Relaxed structures: P63/mmc Zr(0001) on Pnma LaBO3(011)

6 cells of Zr(0001) on 1 of LaBO3(011), with [1-100] along [100]; the film is strained by +3.6% and −0.2% in the plane and −1.2% along its normal. The learned potential PET-MAD placed the film on the substrate, for up to three pairs of terminations. DFT then relaxed up to 6 Å on each side of the interface, with the rest of the substrate held and the rest of the film rigid, and the same atoms of each slab alone.

The interface (B20La20O60Zr30), relaxed in r2SCAN+rVV10:
130
Lattice="5.8061 0 0 0 9.6911 0 0 0 46.08" pbc="T T F"
O 0.727 4.837 6.754
O 2.171 9.682 6.754
La 1.467 2.445 6.928
La 1.441 7.288 6.928
O 5.331 1.282 7.493
O 3.381 3.667 7.525
O 3.382 6.127 7.492
O 5.33 8.512 7.523
B 5.327 0.061 8.112
B 0.54 4.844 8.099
B 3.384 4.907 8.113
B 2.359 9.689 8.099
O 2.374 1.191 8.802
O 0.569 3.669 8.837
O 0.53 6.037 8.802
O 2.335 8.514 8.836
O 5.257 0.079 9.51
O 3.453 4.925 9.51
La 4.335 2.51 9.6
La 4.377 7.358 9.599
La 1.395 0.188 11.034
La 1.51 5.034 11.036
O 2.369 2.578 11.172
O 0.535 7.423 11.173
O 5.233 3.931 11.727
O 3.476 8.776 11.727
O 5.295 1.551 11.807
O 3.414 6.396 11.807
B 5.318 2.768 12.448
B 3.391 7.614 12.448
B 2.415 2.611 12.545
B 0.488 7.457 12.545
O 2.392 3.829 13.186
O 0.511 8.674 13.186
O 2.33 1.448 13.267
O 0.573 6.294 13.267
O 5.295 2.801 13.823
O 3.414 7.647 13.823
La 4.394 0.348 13.949
La 4.315 5.194 13.949
La 1.412 2.878 15.385
La 1.491 7.724 15.385
O 0.511 0.425 15.511
O 2.392 5.271 15.511
O 3.476 1.778 16.068
O 5.295 4.243 16.148
O 5.233 6.623 16.068
O 3.414 9.089 16.148
B 3.391 0.615 16.789
B 5.318 5.461 16.789
B 0.488 0.458 16.887
B 2.415 5.304 16.887
O 0.511 1.676 17.527
O 2.392 6.521 17.527
O 2.33 4.141 17.608
O 0.573 8.987 17.608
O 3.414 0.648 18.165
O 5.295 5.494 18.165
La 4.394 3.041 18.29
La 4.315 7.886 18.29
La 1.491 0.725 19.726
La 1.412 5.571 19.726
O 0.511 3.118 19.852
O 2.392 7.963 19.852
O 3.476 4.471 20.409
O 5.233 9.316 20.409
O 3.414 2.091 20.489
O 5.295 6.936 20.489
B 3.391 3.308 21.13
B 5.318 8.153 21.13
B 0.488 3.151 21.227
B 2.415 7.996 21.227
O 0.573 1.988 21.949
O 0.511 4.368 21.868
O 2.33 6.834 21.949
O 2.392 9.214 21.868
O 3.409 3.333 22.51
O 5.299 8.177 22.509
La 4.345 0.858 22.697
La 4.384 5.712 22.685
La 1.409 3.382 24.002
La 1.51 8.17 23.999
O 0.215 5.413 24.432
O 2.817 0.428 24.496
O 5.113 2.422 24.748
O 3.643 7.256 24.751
O 5.787 0.168 24.872
O 3.038 4.991 24.875
B 5.465 1.344 25.525
B 3.347 6.169 25.533
B 2.538 0.872 25.783
B 0.446 5.754 25.767
O 2.141 2.175 25.901
O 0.806 7.055 25.982
La 3.861 3.562 26.786
O 0.309 4.824 26.769
La 4.874 8.453 26.769
O 2.695 0.042 26.866
O 5.312 1.385 26.893
O 3.517 6.21 26.898
Zr 5.731 1.571 29.036
Zr 0.337 4.965 28.974
Zr 2.715 0.186 29.052
Zr 3.17 6.402 29.061
Zr 3.175 3.34 29.742
Zr 5.792 8.177 29.764
Zr 0.983 3.282 31.727
Zr 1.185 0.204 31.831
Zr 4.12 1.565 31.821
Zr 4.212 5.087 31.816
Zr 1.283 6.385 31.758
Zr 3.826 8.183 31.808
Zr 3.008 0.087 34.326
Zr 0.105 1.702 34.326
Zr 3.008 3.317 34.326
Zr 0.105 4.933 34.326
Zr 3.008 6.548 34.326
Zr 0.105 8.163 34.326
Zr 1.151 0.088 36.912
Zr 4.054 1.703 36.912
Zr 1.151 3.318 36.912
Zr 4.054 4.934 36.912
Zr 1.151 6.549 36.912
Zr 4.054 8.164 36.912
Zr 3.028 0.088 39.314
Zr 0.125 1.703 39.314
Zr 3.028 3.318 39.314
Zr 0.125 4.934 39.314
Zr 3.028 6.549 39.314
Zr 0.125 8.164 39.314

The strained slab of P63/mmc Zr(0001) alone (Zr30), relaxed in r2SCAN+rVV10:
30
Lattice="5.8061 0 0 0 9.6911 0 0 0 23.04" pbc="T T F"
Zr 3.109 0.026 6.553
Zr 0.203 1.639 6.553
Zr 3.109 3.253 6.553
Zr 0.208 4.872 6.551
Zr 3.106 6.485 6.554
Zr 0.208 8.098 6.551
Zr 1.245 0.024 8.931
Zr 4.147 1.64 8.933
Zr 1.245 3.255 8.931
Zr 4.149 4.87 8.932
Zr 1.247 6.485 8.931
Zr 4.149 8.101 8.933
Zr 3.073 0.023 11.52
Zr 0.17 1.638 11.52
Zr 3.073 3.253 11.52
Zr 0.17 4.869 11.52
Zr 3.073 6.484 11.52
Zr 0.17 8.099 11.52
Zr 1.217 0.024 14.105
Zr 4.12 1.639 14.105
Zr 1.217 3.254 14.105
Zr 4.12 4.869 14.105
Zr 1.217 6.484 14.105
Zr 4.12 8.1 14.105
Zr 3.094 0.024 16.508
Zr 0.191 1.639 16.508
Zr 3.094 3.254 16.508
Zr 0.191 4.87 16.508
Zr 3.094 6.485 16.508
Zr 0.191 8.1 16.508
